Relaxed point defects in GeSi2 (Imma)

Each is one defect in a periodic cell, named by the atoms that it adds and removes. Nearby atoms may have rearranged, and its site needn't be the most stable one. Unless it was free, the lattice is the bulk crystal's, which may come from another functional.

One Ge vacancy (Ge17Si36, charge +2), relaxed in r2SCAN:
53
Lattice="0 -11.6899 0 -5.8502 -5.845 -8.271 5.8502 -5.845 -8.271" pbc="T T T"
Ge 0.019 -18.532 -15.761
Ge 0.012 -14.585 -15.791
Si -1.932 -20.443 -13.087
Si 1.92 -20.42 -13.063
Si -1.945 -16.567 -13.095
Si 1.926 -16.565 -13.083
Si -1.936 -12.69 -13.079
Si 1.932 -12.717 -13.048
Si -0.011 -16.561 -11.736
Si -0.009 -12.657 -11.708
Si -0.012 -8.768 -11.713
Si -3.898 -18.47 -10.395
Si -0.028 -18.503 -10.398
Si 3.856 -18.483 -10.405
Si -3.873 -14.642 -10.41
Si -0.022 -14.62 -10.399
Si 3.837 -14.635 -10.419
Si -3.897 -10.715 -10.382
Si -0.012 -10.713 -10.382
Si 3.874 -10.722 -10.386
Ge -1.955 -14.582 -8.997
Ge 1.915 -14.593 -9.003
Ge -1.954 -10.704 -8.993
Ge 1.932 -10.707 -8.993
Ge -1.963 -6.837 -9.003
Ge 1.914 -6.831 -9.014
Ge -1.942 -16.556 -7.595
Ge 1.946 -16.562 -7.588
Ge 1.956 -12.659 -7.552
Ge -1.925 -12.651 -7.545
Ge -1.935 -8.767 -7.537
Ge 1.959 -8.763 -7.548
Si -3.859 -12.657 -6.154
Si 0.018 -12.654 -6.158
Si 3.892 -12.663 -6.156
Si -3.877 -8.781 -6.156
Si 0.016 -8.771 -6.161
Si 3.9 -8.779 -6.156
Si 0.009 -4.874 -6.127
Si 3.8 -4.886 -6.098
Si -3.66 -4.889 -5.962
Si -0.004 -14.601 -4.825
Si -0.004 -10.714 -4.823
Si -0.008 -6.833 -4.817
Si -1.957 -10.717 -3.498
Si 1.957 -10.716 -3.498
Si -1.934 -6.81 -3.456
Si 1.928 -6.796 -3.461
Si -1.923 -2.941 -3.456
Si 1.923 -2.936 -3.457
Ge -0.032 -8.634 -0.864
Ge -0.013 -4.869 -0.758
Ge -0.034 -0.978 -0.767

One Ge vacancy (Ge17Si36, charge -2), loosely relaxed in r2SCAN:
53
Lattice="0 -11.6899 0 -5.8502 -5.845 -8.271 5.8502 -5.845 -8.271" pbc="T T T"
Ge 0.017 -18.647 -15.856
Ge 0.007 -14.495 -15.871
Si -1.912 -20.479 -13.104
Si 1.942 -20.494 -13.129
Si -1.934 -16.552 -13.096
Si 1.958 -16.51 -13.113
Si -1.955 -12.656 -13.052
Si 1.949 -12.524 -13.147
Si 0.021 -16.525 -11.741
Si 0.03 -12.657 -11.743
Si 0.024 -8.739 -11.734
Si -3.945 -18.456 -10.389
Si -0.021 -18.477 -10.392
Si 3.884 -18.505 -10.447
Si 0.031 -14.59 -10.373
Si -3.929 -10.724 -10.384
Si -0.009 -10.705 -10.398
Si 3.903 -10.736 -10.411
Si -3.983 -14.635 -10.323
Si 4.07 -14.622 -10.304
Ge -1.96 -14.629 -9.018
Ge 2.018 -14.63 -9.019
Ge -1.963 -10.708 -8.996
Ge 1.952 -10.711 -9.003
Ge -1.985 -6.767 -9.001
Ge 1.946 -6.787 -9.018
Ge -1.959 -8.739 -7.551
Ge 1.97 -8.747 -7.551
Ge 2.04 -16.554 -7.507
Ge -2.047 -16.537 -7.495
Ge -1.958 -12.678 -7.544
Ge 1.982 -12.681 -7.549
Si -4.267 -4.794 -6.363
Si 0.014 -12.661 -6.167
Si 3.946 -12.671 -6.156
Si 0.007 -8.755 -6.161
Si -3.915 -8.687 -6.154
Si 3.931 -8.746 -6.153
Si -0.012 -4.882 -6.176
Si 4.085 -4.921 -6.184
Si -3.918 -12.651 -6.144
Si -0.009 -14.623 -4.828
Si -0.006 -10.713 -4.817
Si -0.021 -6.812 -4.798
Si -1.958 -10.668 -3.466
Si 1.962 -10.678 -3.472
Si -1.981 -6.867 -3.454
Si -1.974 -2.945 -3.492
Si 1.935 -2.93 -3.461
Si 1.922 -6.855 -3.427
Ge -0.023 -4.897 -0.697
Ge -0.091 -0.718 -0.712
Ge 0.074 -9.35 -0.376

One Ge vacancy (Ge17Si36, charge -4), loosely relaxed in r2SCAN:
53
Lattice="0 -11.6899 0 -5.8502 -5.845 -8.271 5.8502 -5.845 -8.271" pbc="T T T"
Ge -0.013 -18.661 -15.878
Ge 0.002 -14.45 -15.915
Si 1.852 -20.517 -13.158
Si 1.916 -12.527 -13.174
Si -1.955 -20.483 -13.059
Si -1.921 -16.518 -13.105
Si 1.963 -16.512 -13.113
Si -1.962 -12.598 -13.055
Si 0.031 -16.515 -11.73
Si 0.023 -12.66 -11.732
Si -0.002 -8.716 -11.702
Si -3.948 -18.516 -10.435
Si 0.021 -18.458 -10.356
Si 3.952 -18.529 -10.442
Si -3.961 -10.739 -10.383
Si -0.019 -10.704 -10.389
Si 3.89 -10.727 -10.421
Si -4.008 -14.698 -10.309
Si 0.031 -14.59 -10.347
Si 4.056 -14.623 -10.315
Ge -1.967 -14.665 -8.998
Ge 2.028 -14.638 -8.99
Ge -1.981 -10.72 -9
Ge 1.948 -10.713 -8.996
Ge -1.979 -6.764 -9.018
Ge 2.023 -6.766 -9.003
Ge -1.959 -8.742 -7.565
Ge -1.977 -12.694 -7.544
Ge 1.984 -12.679 -7.526
Ge 1.981 -8.742 -7.549
Ge -2.097 -16.581 -7.447
Ge 2.15 -16.558 -7.446
Si -4.455 -4.81 -6.434
Si 0.001 -12.675 -6.162
Si 0.01 -8.755 -6.168
Si -3.924 -8.694 -6.173
Si 3.952 -8.691 -6.153
Si 0.023 -4.894 -6.221
Si 4.296 -4.823 -6.167
Si 3.954 -12.657 -6.125
Si -3.944 -12.646 -6.149
Si -0.026 -14.658 -4.842
Si 0.002 -10.717 -4.826
Si -0.017 -6.813 -4.805
Si -1.945 -10.684 -3.468
Si 1.981 -10.703 -3.487
Si -1.991 -6.851 -3.476
Si -2.018 -2.946 -3.534
Si 1.933 -2.94 -3.474
Si 1.923 -6.885 -3.412
Ge -0.042 -4.872 -0.673
Ge 0.021 -0.602 -0.712
Ge 0.05 -9.399 -0.354

One Ge vacancy (Ge17Si36, charge +1, atomic moments summing to 0.4 μB), relaxed in r2SCAN:
53
Lattice="0 -11.6899 0 -5.8502 -5.845 -8.271 5.8502 -5.845 -8.271" pbc="T T T"
Ge 0.018 -18.614 -15.813
Ge 0.029 -14.54 -15.817
Si 1.936 -20.453 -13.076
Si -1.926 -20.425 -13.073
Si -1.925 -16.552 -13.116
Si 1.933 -16.563 -13.11
Si -1.929 -12.676 -13.068
Si 1.953 -12.676 -13.059
Si 0.006 -16.546 -11.743
Si 0.01 -12.655 -11.711
Si 0.008 -8.754 -11.712
Si -3.883 -18.459 -10.41
Si -0.014 -18.487 -10.394
Si 3.883 -18.46 -10.405
Si -3.92 -14.655 -10.386
Si -0.02 -14.611 -10.39
Si 3.897 -14.63 -10.394
Si -3.909 -10.722 -10.378
Si -0.01 -10.707 -10.379
Si 3.889 -10.715 -10.39
Ge -1.972 -14.605 -9.005
Ge 1.938 -14.591 -9.018
Ge -1.958 -10.708 -8.991
Ge 1.944 -10.699 -8.995
Ge -1.957 -6.81 -9.001
Ge 1.937 -6.804 -9.011
Ge -1.974 -16.55 -7.558
Ge 1.954 -16.54 -7.571
Ge 1.96 -12.658 -7.552
Ge 1.968 -8.747 -7.55
Ge -1.941 -12.667 -7.547
Ge -1.937 -8.758 -7.545
Si -3.888 -12.678 -6.158
Si 0.012 -12.658 -6.163
Si 3.913 -12.661 -6.17
Si -3.881 -8.756 -6.152
Si 0.017 -8.76 -6.163
Si 3.921 -8.752 -6.168
Si -3.869 -4.893 -6.091
Si -0.015 -4.873 -6.14
Si 3.803 -4.866 -6.08
Si -0.01 -14.605 -4.819
Si -0.002 -10.712 -4.829
Si -0.007 -6.823 -4.81
Si -1.964 -10.697 -3.503
Si 1.974 -10.704 -3.514
Si -1.941 -2.925 -3.453
Si 1.92 -2.937 -3.452
Si -1.941 -6.825 -3.446
Si 1.924 -6.822 -3.444
Ge -0.01 -0.87 -0.76
Ge -0.04 -8.972 -0.703
Ge -0.017 -4.895 -0.727

One Ge vacancy (Ge17Si36, charge -1, atomic moments summing to 0.5 μB), loosely relaxed in r2SCAN:
53
Lattice="0 -11.6899 0 -5.8502 -5.845 -8.271 5.8502 -5.845 -8.271" pbc="T T T"
Ge 0.015 -18.656 -15.854
Ge 0.025 -14.502 -15.849
Si 1.936 -20.499 -13.107
Si -1.913 -20.443 -13.071
Si -1.921 -16.547 -13.112
Si 1.942 -16.54 -13.118
Si 1.955 -12.584 -13.099
Si -1.937 -12.66 -13.045
Si 0.016 -16.533 -11.738
Si 0.027 -12.666 -11.715
Si 0.024 -8.737 -11.708
Si -3.894 -18.452 -10.415
Si -0.004 -18.472 -10.378
Si 3.888 -18.472 -10.439
Si -3.984 -14.635 -10.354
Si 0.004 -14.606 -10.364
Si 4.005 -14.604 -10.357
Si -3.92 -10.721 -10.381
Si -0.008 -10.706 -10.383
Si 3.9 -10.718 -10.398
Ge -1.988 -14.634 -9.016
Ge 1.994 -14.613 -9.025
Ge -1.962 -10.715 -8.989
Ge 1.951 -10.704 -8.994
Ge -1.967 -6.778 -8.994
Ge 1.96 -6.78 -9.005
Ge -2.062 -16.544 -7.504
Ge 2.038 -16.534 -7.522
Ge -1.961 -12.687 -7.547
Ge 1.973 -12.674 -7.549
Ge -1.949 -8.748 -7.549
Ge 1.976 -8.741 -7.549
Si -4.224 -4.867 -6.268
Si -3.916 -12.681 -6.15
Si 0.008 -12.66 -6.17
Si 3.936 -12.669 -6.163
Si 0.013 -8.753 -6.164
Si 3.936 -8.738 -6.159
Si -0.018 -4.875 -6.172
Si -3.898 -8.715 -6.146
Si 4.032 -4.886 -6.124
Si -0.009 -14.616 -4.827
Si -0.003 -10.711 -4.827
Si -0.01 -6.809 -4.81
Si -1.964 -10.667 -3.492
Si 1.973 -10.679 -3.5
Si -1.959 -6.836 -3.457
Si -1.959 -2.934 -3.477
Si 1.929 -2.933 -3.458
Si 1.924 -6.838 -3.439
Ge -0.031 -0.775 -0.756
Ge -0.019 -4.902 -0.708
Ge -0.008 -9.271 -0.517

One Ge vacancy (Ge17Si36, charge -3, atomic moments summing to 0.5 μB), loosely relaxed in r2SCAN:
53
Lattice="0 -11.6899 0 -5.8502 -5.845 -8.271 5.8502 -5.845 -8.271" pbc="T T T"
Ge 0.002 -18.649 -15.869
Ge 0.005 -14.48 -15.9
Si 1.935 -12.526 -13.153
Si -1.928 -20.481 -13.085
Si 1.902 -20.505 -13.141
Si -1.929 -16.536 -13.097
Si 1.962 -16.513 -13.112
Si -1.955 -12.628 -13.057
Si 0.027 -16.521 -11.733
Si 0.027 -12.66 -11.736
Si 0.015 -8.726 -11.718
Si -3.952 -18.494 -10.417
Si -0.002 -18.47 -10.371
Si 3.921 -18.523 -10.442
Si 0.033 -14.59 -10.357
Si -3.945 -10.733 -10.388
Si -0.014 -10.705 -10.392
Si 3.897 -10.734 -10.416
Si -3.994 -14.658 -10.321
Si 4.061 -14.623 -10.309
Ge -1.965 -14.645 -9.013
Ge 2.026 -14.641 -9.002
Ge -1.974 -10.711 -8.995
Ge 1.951 -10.714 -8.998
Ge -1.988 -6.764 -9.012
Ge 1.985 -6.775 -9.01
Ge -1.964 -8.735 -7.554
Ge -2.083 -16.555 -7.481
Ge 2.088 -16.559 -7.471
Ge -1.972 -12.688 -7.544
Ge 1.987 -12.684 -7.537
Ge 1.977 -8.745 -7.548
Si -4.358 -4.797 -6.392
Si 0.007 -12.669 -6.167
Si 0.008 -8.757 -6.163
Si -3.926 -8.69 -6.158
Si 3.947 -8.722 -6.155
Si -0.005 -4.889 -6.197
Si 4.198 -4.875 -6.182
Si 3.956 -12.66 -6.141
Si -3.934 -12.648 -6.144
Si -0.021 -14.642 -4.834
Si -0.004 -10.718 -4.818
Si -0.021 -6.813 -4.802
Si -1.953 -10.678 -3.461
Si 1.972 -10.689 -3.476
Si -1.985 -6.862 -3.462
Si -1.997 -2.945 -3.51
Si 1.94 -2.937 -3.476
Si 1.928 -6.867 -3.428
Ge -0.031 -4.885 -0.687
Ge -0.037 -0.666 -0.712
Ge 0.065 -9.338 -0.376

One Si vacancy (Ge18Si35, charge +2), relaxed in r2SCAN:
53
Lattice="0 -11.6899 0 -5.8502 -5.845 -8.271 5.8502 -5.845 -8.271" pbc="T T T"
Ge 0.004 -22.403 -15.819
Ge -0.003 -18.528 -15.819
Ge 0.005 -14.591 -15.825
Si -2.005 -20.482 -13.102
Si 1.978 -20.482 -13.09
Si -1.969 -16.569 -13.079
Si 1.958 -16.562 -13.075
Si -1.98 -12.654 -13.078
Si 1.959 -12.646 -13.073
Si -0.024 -8.497 -11.925
Si -0.003 -16.552 -11.765
Si -0.02 -12.795 -11.792
Si 3.898 -10.712 -10.451
Si -3.923 -18.5 -10.397
Si -0.016 -18.479 -10.351
Si 3.897 -18.491 -10.399
Si -3.918 -14.613 -10.391
Si -0.02 -14.632 -10.355
Si 3.889 -14.615 -10.39
Si -3.909 -10.717 -10.419
Ge -1.98 -14.634 -8.994
Ge 1.948 -14.644 -9.005
Ge -2 -10.735 -8.98
Ge -1.986 -6.806 -9.002
Ge 1.96 -6.801 -9.015
Ge 2.162 -10.743 -8.828
Ge -1.912 -8.753 -7.561
Ge -1.948 -16.57 -7.534
Ge 1.945 -16.574 -7.532
Ge -1.923 -12.689 -7.549
Ge 1.938 -12.734 -7.52
Ge 1.934 -8.719 -7.539
Si -3.913 -12.64 -6.162
Si -3.91 -8.789 -6.161
Si -3.903 -4.88 -6.164
Si -0.002 -4.883 -6.15
Si 3.91 -4.884 -6.17
Si 0 -12.669 -6.131
Si 3.916 -12.66 -6.149
Si 0.003 -8.773 -6.137
Si 3.931 -8.785 -6.148
Si -0.008 -14.63 -4.819
Si 0 -10.722 -4.808
Si -0.009 -6.826 -4.815
Si -1.941 -10.704 -3.465
Si 1.943 -10.708 -3.458
Si -1.944 -6.836 -3.468
Si 1.929 -6.829 -3.463
Si -1.94 -2.893 -3.462
Si 1.929 -2.908 -3.457
Ge -0.014 -8.773 -0.736
Ge -0.013 -4.87 -0.689
Ge -0.013 -0.957 -0.735

One Si vacancy (Ge18Si35, charge -2), loosely relaxed in r2SCAN:
53
Lattice="0 -11.6899 0 -5.8502 -5.845 -8.271 5.8502 -5.845 -8.271" pbc="T T T"
Ge 0.027 -22.408 -15.794
Ge -0.035 -18.489 -15.777
Ge 0.027 -14.642 -15.78
Si -1.888 -20.422 -13.059
Si 1.944 -20.448 -13.067
Si -1.911 -16.598 -13.052
Si 1.961 -16.589 -13.058
Si 1.957 -12.691 -13.067
Si -1.886 -12.644 -13.022
Si 0.026 -16.596 -11.679
Si 0.054 -12.634 -11.665
Si 0.031 -8.877 -11.666
Si 0.043 -18.572 -10.381
Si -3.88 -18.521 -10.363
Si 3.897 -18.523 -10.375
Si -3.878 -14.615 -10.356
Si 0.054 -14.617 -10.376
Si 3.884 -14.6 -10.363
Si -3.859 -10.706 -10.338
Si 3.73 -10.659 -10.349
Ge 0.535 -10.772 -10.091
Ge -1.906 -14.589 -8.976
Ge -1.823 -10.726 -9.02
Ge -1.911 -6.841 -8.977
Ge 1.968 -14.488 -8.926
Ge 1.97 -6.919 -8.933
Ge 1.94 -12.176 -7.788
Ge 2.055 -8.997 -7.551
Ge -1.909 -16.563 -7.531
Ge 2.003 -16.539 -7.548
Ge -1.903 -12.634 -7.509
Ge -1.895 -8.809 -7.523
Si -3.894 -12.676 -6.16
Si 0.108 -12.654 -6.181
Si 3.79 -12.664 -6.188
Si -3.856 -8.793 -6.137
Si 0.065 -8.818 -6.138
Si 3.938 -8.769 -6.084
Si -3.863 -4.876 -6.128
Si 0.054 -4.866 -6.138
Si 3.931 -4.858 -6.11
Si 0.051 -14.586 -4.815
Si 0.014 -10.752 -4.78
Si 0.046 -6.813 -4.786
Si -1.926 -2.924 -3.476
Si -1.937 -10.714 -3.428
Si 1.982 -10.719 -3.436
Si -1.96 -6.796 -3.424
Si 1.993 -6.806 -3.421
Si 1.996 -2.933 -3.449
Ge 0.002 -8.748 -0.706
Ge -0.074 -4.875 -0.749
Ge 0.006 -0.993 -0.705

One Si vacancy (Ge18Si35, charge -4), loosely relaxed in r2SCAN:
53
Lattice="0 -11.6899 0 -5.8502 -5.845 -8.271 5.8502 -5.845 -8.271" pbc="T T T"
Ge 0.027 -22.407 -15.793
Ge -0.045 -18.476 -15.8
Ge -0.06 -14.653 -15.776
Si 1.944 -20.436 -13.088
Si 1.948 -16.593 -13.064
Si 1.982 -12.717 -13.11
Si -1.878 -20.44 -13.022
Si -1.919 -16.582 -13.036
Si -1.844 -12.63 -12.954
Si 0.025 -16.596 -11.666
Si 0.159 -12.607 -11.636
Si 0.068 -8.876 -11.635
Si 0.049 -18.57 -10.351
Si 3.879 -18.575 -10.376
Si -3.883 -18.522 -10.353
Si -3.875 -14.596 -10.355
Si 0.082 -14.618 -10.365
Si 3.88 -14.612 -10.394
Si 3.553 -10.742 -10.44
Si -3.944 -10.69 -10.276
Ge 0.788 -10.758 -10.04
Ge -1.793 -10.671 -9.118
Ge -1.892 -14.568 -8.978
Ge -1.914 -6.841 -8.955
Ge 2.002 -14.487 -8.901
Ge 1.979 -6.985 -8.884
Ge 1.967 -12.157 -7.776
Ge 2.024 -16.576 -7.571
Ge -1.911 -12.579 -7.552
Ge -1.89 -16.547 -7.529
Ge 1.976 -9.149 -7.542
Ge -1.908 -8.832 -7.516
Si -3.889 -12.665 -6.186
Si 3.818 -12.665 -6.157
Si 0.106 -12.591 -6.203
Si -3.892 -8.813 -6.175
Si 0.073 -8.773 -6.11
Si 3.869 -8.729 -6.056
Si -3.85 -4.873 -6.139
Si 0.087 -4.855 -6.143
Si 3.939 -4.864 -6.089
Si 0.056 -14.551 -4.846
Si 0.002 -10.725 -4.766
Si 0.056 -6.818 -4.793
Si -1.913 -6.806 -3.491
Si -1.914 -2.956 -3.503
Si -1.95 -10.748 -3.421
Si 1.974 -10.712 -3.42
Si 1.993 -6.764 -3.396
Si 1.983 -2.936 -3.437
Ge -0.224 -4.861 -0.794
Ge -0.006 -8.749 -0.718
Ge -0.005 -0.997 -0.703

One Si vacancy (Ge18Si35, charge +1, atomic moments summing to 0.4 μB), relaxed in r2SCAN:
53
Lattice="0 -11.6899 0 -5.8502 -5.845 -8.271 5.8502 -5.845 -8.271" pbc="T T T"
Ge 0.014 -22.406 -15.819
Ge 0.002 -18.515 -15.815
Ge -0.005 -14.61 -15.83
Si -1.96 -20.452 -13.091
Si 1.957 -20.473 -13.069
Si -1.956 -16.569 -13.087
Si 1.955 -16.575 -13.076
Si -1.962 -12.649 -13.089
Si 1.98 -12.649 -13.081
Si 0.006 -12.812 -11.808
Si -0.017 -8.678 -11.79
Si -0.002 -16.572 -11.748
Si -3.911 -18.5 -10.39
Si -0.007 -18.504 -10.374
Si 3.887 -18.504 -10.393
Si -3.903 -14.609 -10.388
Si 0.003 -14.631 -10.358
Si 3.892 -14.614 -10.389
Si -3.885 -10.702 -10.411
Si 3.83 -10.711 -10.411
Ge 1.799 -10.737 -9.062
Ge -1.96 -14.616 -8.992
Ge 1.958 -14.61 -8.984
Ge -1.97 -10.718 -8.953
Ge -1.963 -6.799 -8.999
Ge 1.944 -6.81 -9
Ge 1.948 -12.64 -7.563
Ge 1.919 -8.775 -7.577
Ge -1.932 -16.558 -7.53
Ge 1.966 -16.564 -7.537
Ge -1.908 -12.675 -7.535
Ge -1.908 -8.737 -7.538
Si -3.905 -12.667 -6.153
Si 3.897 -12.662 -6.166
Si -3.916 -8.798 -6.161
Si 3.897 -8.794 -6.173
Si -3.891 -4.867 -6.156
Si 3.92 -4.862 -6.157
Si 0.028 -12.669 -6.135
Si 0.019 -8.758 -6.127
Si 0.022 -4.865 -6.143
Si 0.001 -14.616 -4.8
Si 0.002 -10.719 -4.806
Si 0.01 -6.809 -4.799
Si -1.941 -10.711 -3.46
Si 1.955 -10.707 -3.46
Si -1.933 -6.821 -3.455
Si 1.958 -6.817 -3.454
Si -1.947 -2.914 -3.459
Si 1.956 -2.904 -3.463
Ge -0.005 -8.766 -0.731
Ge -0.039 -4.879 -0.72
Ge -0.012 -0.966 -0.735

One Si vacancy (Ge18Si35, charge -1, atomic moments summing to 0.5 μB), loosely relaxed in r2SCAN:
53
Lattice="0 -11.6899 0 -5.8502 -5.845 -8.271 5.8502 -5.845 -8.271" pbc="T T T"
Ge 0.031 -22.417 -15.802
Ge -0.008 -18.508 -15.768
Ge 0.015 -14.651 -15.791
Si -1.907 -20.444 -13.06
Si 1.947 -20.446 -13.085
Si 1.964 -16.584 -13.057
Si 1.954 -12.694 -13.089
Si -1.903 -16.603 -13.029
Si -1.903 -12.649 -13.039
Si 0.04 -16.572 -11.673
Si 0.053 -12.623 -11.686
Si 0.024 -8.831 -11.704
Si 0.026 -18.552 -10.388
Si -3.884 -18.522 -10.358
Si 3.891 -18.539 -10.365
Si -3.874 -14.614 -10.353
Si 0.05 -14.588 -10.376
Si 3.897 -14.608 -10.36
Si 3.797 -10.706 -10.398
Si -3.85 -10.709 -10.347
Ge 0.488 -10.701 -10.173
Ge -1.904 -14.585 -8.976
Ge -1.816 -10.721 -9.011
Ge 1.949 -6.918 -8.951
Ge -1.918 -6.834 -8.978
Ge 1.97 -14.472 -8.941
Ge 2.004 -12.207 -7.701
Ge -1.91 -16.558 -7.536
Ge 2 -16.529 -7.54
Ge -1.885 -12.633 -7.513
Ge 2 -8.946 -7.491
Ge -1.911 -8.799 -7.527
Si -3.87 -12.666 -6.159
Si 3.843 -12.675 -6.151
Si 0.106 -12.642 -6.165
Si -3.872 -8.801 -6.147
Si 0.015 -8.819 -6.105
Si 3.938 -8.798 -6.085
Si -3.862 -4.876 -6.139
Si 0.047 -4.866 -6.141
Si 3.935 -4.868 -6.123
Si 0.053 -14.595 -4.809
Si 0.005 -10.751 -4.75
Si 0.052 -6.807 -4.788
Si -1.959 -6.835 -3.456
Si -1.941 -2.928 -3.478
Si -1.949 -10.729 -3.412
Si 1.983 -10.719 -3.424
Si 1.992 -6.812 -3.422
Si 1.99 -2.932 -3.44
Ge 0.011 -8.757 -0.703
Ge -0.059 -4.899 -0.732
Ge 0.002 -1.001 -0.705

One Si vacancy (Ge18Si35, charge -3, atomic moments summing to 0.5 μB), loosely relaxed in r2SCAN:
53
Lattice="0 -11.6899 0 -5.8502 -5.845 -8.271 5.8502 -5.845 -8.271" pbc="T T T"
Ge 0.031 -22.407 -15.795
Ge -0.034 -18.482 -15.782
Ge -0.007 -14.653 -15.782
Si 1.95 -20.451 -13.059
Si -1.888 -20.421 -13.058
Si -1.916 -16.591 -13.059
Si 1.954 -16.594 -13.057
Si 1.963 -12.702 -13.072
Si -1.871 -12.648 -13.016
Si 0.019 -16.594 -11.677
Si 0.078 -12.62 -11.659
Si 0.036 -8.87 -11.661
Si 0.052 -18.57 -10.372
Si -3.88 -18.517 -10.359
Si 3.883 -18.548 -10.37
Si -3.876 -14.606 -10.357
Si 0.066 -14.616 -10.377
Si 3.879 -14.609 -10.377
Si -3.864 -10.699 -10.325
Si 3.683 -10.707 -10.346
Ge 0.559 -10.762 -10.073
Ge -1.897 -14.58 -8.977
Ge -1.808 -10.71 -9.033
Ge -1.908 -6.843 -8.97
Ge 1.981 -14.479 -8.918
Ge 1.972 -6.943 -8.901
Ge 1.946 -12.156 -7.813
Ge 2.009 -16.549 -7.563
Ge 2.008 -9.071 -7.564
Ge -1.901 -16.558 -7.528
Ge -1.9 -12.622 -7.51
Ge -1.898 -8.815 -7.509
Si -3.889 -12.681 -6.162
Si 3.791 -12.66 -6.192
Si 0.123 -12.627 -6.189
Si -3.873 -8.798 -6.147
Si 0.076 -8.788 -6.12
Si 3.897 -8.755 -6.092
Si -3.857 -4.877 -6.126
Si 0.07 -4.857 -6.135
Si 3.934 -4.858 -6.108
Si 0.047 -14.569 -4.821
Si 0.008 -10.74 -4.778
Si 0.042 -6.813 -4.783
Si -1.916 -2.953 -3.465
Si -1.939 -10.732 -3.424
Si 1.981 -10.713 -3.436
Si -1.937 -6.795 -3.441
Si 2.001 -6.791 -3.421
Si 1.996 -2.926 -3.448
Ge -0.09 -4.873 -0.774
Ge -0.001 -8.744 -0.711
Ge 0.001 -0.996 -0.704

One interstitial Ge atom (Ge19Si36, charge +2), relaxed in r2SCAN:
55
Lattice="0 -11.6899 0 -5.8502 -5.845 -8.271 5.8502 -5.845 -8.271" pbc="T T T"
Ge 0.089 -22.472 -15.814
Ge 0.089 -18.451 -15.815
Ge 0.024 -14.62 -15.802
Si 1.965 -20.465 -13.067
Si 1.955 -16.564 -13.073
Si -1.965 -12.743 -13.056
Si 1.951 -12.689 -13.075
Si -1.941 -20.468 -13.026
Si -1.957 -16.519 -13.041
Si 0.009 -16.588 -11.739
Si 0.008 -12.656 -11.74
Si 0.032 -8.768 -11.717
Si -3.807 -14.627 -10.48
Si -0.116 -14.634 -10.455
Si -3.891 -18.515 -10.385
Si -0.018 -18.516 -10.383
Si 3.899 -18.515 -10.392
Si 3.893 -14.614 -10.426
Si -3.897 -10.72 -10.393
Si -0.024 -10.728 -10.393
Si 3.892 -10.71 -10.395
Ge 1.806 -14.609 -9.076
Ge -1.967 -14.627 -8.965
Ge -1.959 -10.717 -8.997
Ge 1.943 -10.684 -9.026
Ge 1.949 -6.852 -9.022
Ge -1.953 -6.839 -8.99
Ge 3.907 -14.622 -7.606
Ge -1.926 -16.59 -7.543
Ge 1.915 -16.628 -7.535
Ge -1.929 -12.664 -7.548
Ge 1.909 -12.604 -7.535
Ge -1.94 -8.785 -7.538
Ge 1.953 -8.774 -7.533
Si 0.007 -8.775 -6.153
Si 3.913 -8.786 -6.171
Si -3.841 -12.671 -6.12
Si -0.011 -12.666 -6.121
Si 3.93 -12.612 -6.109
Si -3.879 -8.779 -6.146
Si 3.935 -4.957 -6.088
Si -3.841 -4.876 -6.117
Si -0.004 -4.874 -6.118
Si 0.004 -14.617 -4.797
Si -0.004 -10.713 -4.808
Si -0.004 -6.841 -4.811
Si -1.94 -10.73 -3.461
Si 1.951 -10.739 -3.473
Si -1.942 -6.799 -3.462
Si 1.943 -6.805 -3.473
Si -1.935 -2.918 -3.456
Si 1.947 -2.919 -3.446
Ge 0.126 -8.767 -0.799
Ge -0.004 -4.837 -0.756
Ge 0.003 -1.009 -0.75

One interstitial Ge atom (Ge19Si36, charge -2), loosely relaxed in r2SCAN:
55
Lattice="0 -11.6899 0 -5.8502 -5.845 -8.271 5.8502 -5.845 -8.271" pbc="T T T"
Ge 0.061 -22.358 -15.78
Ge 0.056 -18.461 -15.809
Ge 0.025 -14.57 -15.817
Si -1.896 -20.423 -13.087
Si 2.017 -20.415 -13.074
Si -1.774 -16.51 -13.063
Si 2.034 -16.519 -13.083
Si -1.913 -12.625 -13.084
Si 1.988 -12.634 -13.09
Si 0.129 -16.506 -11.746
Si 0.043 -12.614 -11.734
Si 0.062 -8.708 -11.735
Si -0.049 -18.457 -10.396
Si 0.061 -14.578 -10.41
Si 3.958 -14.569 -10.399
Si -3.842 -14.54 -10.377
Si -3.889 -10.666 -10.413
Si 0.032 -10.668 -10.397
Si 3.876 -10.629 -10.434
Si 3.766 -18.484 -10.295
Ge -2.167 -6.748 -9.212
Ge -1.885 -14.574 -9.008
Ge 2.03 -14.57 -9.041
Ge -1.929 -10.664 -9.012
Ge 1.975 -10.665 -8.981
Ge 1.866 -6.811 -8.949
Ge -1.907 -16.59 -7.609
Ge 2 -16.532 -7.564
Ge -1.919 -12.631 -7.559
Ge -1.951 -8.656 -7.63
Ge 1.997 -12.655 -7.549
Ge 1.951 -8.723 -7.505
Si 0 -12.815 -6.196
Si -3.85 -8.728 -6.173
Si -0.046 -8.662 -6.192
Si 0.052 -4.949 -6.211
Si -3.829 -12.617 -6.142
Si 3.96 -12.609 -6.143
Si 3.944 -8.725 -6.148
Si -3.809 -4.824 -6.146
Si 3.95 -4.825 -6.15
Ge 1.032 -10.616 -5.528
Si 0.015 -14.746 -4.881
Si -0.002 -6.813 -4.793
Si -0.384 -12.097 -4.016
Si 1.96 -2.919 -3.552
Si 2.195 -10.57 -3.455
Si 1.978 -6.77 -3.473
Si -1.866 -2.782 -3.483
Si -2.016 -10.7 -3.352
Si -1.923 -6.759 -3.449
Si 1.548 -12.567 -2.447
Ge -0.006 -4.82 -0.757
Ge 0.053 -8.724 -0.722
Ge -0.082 -0.905 -0.695
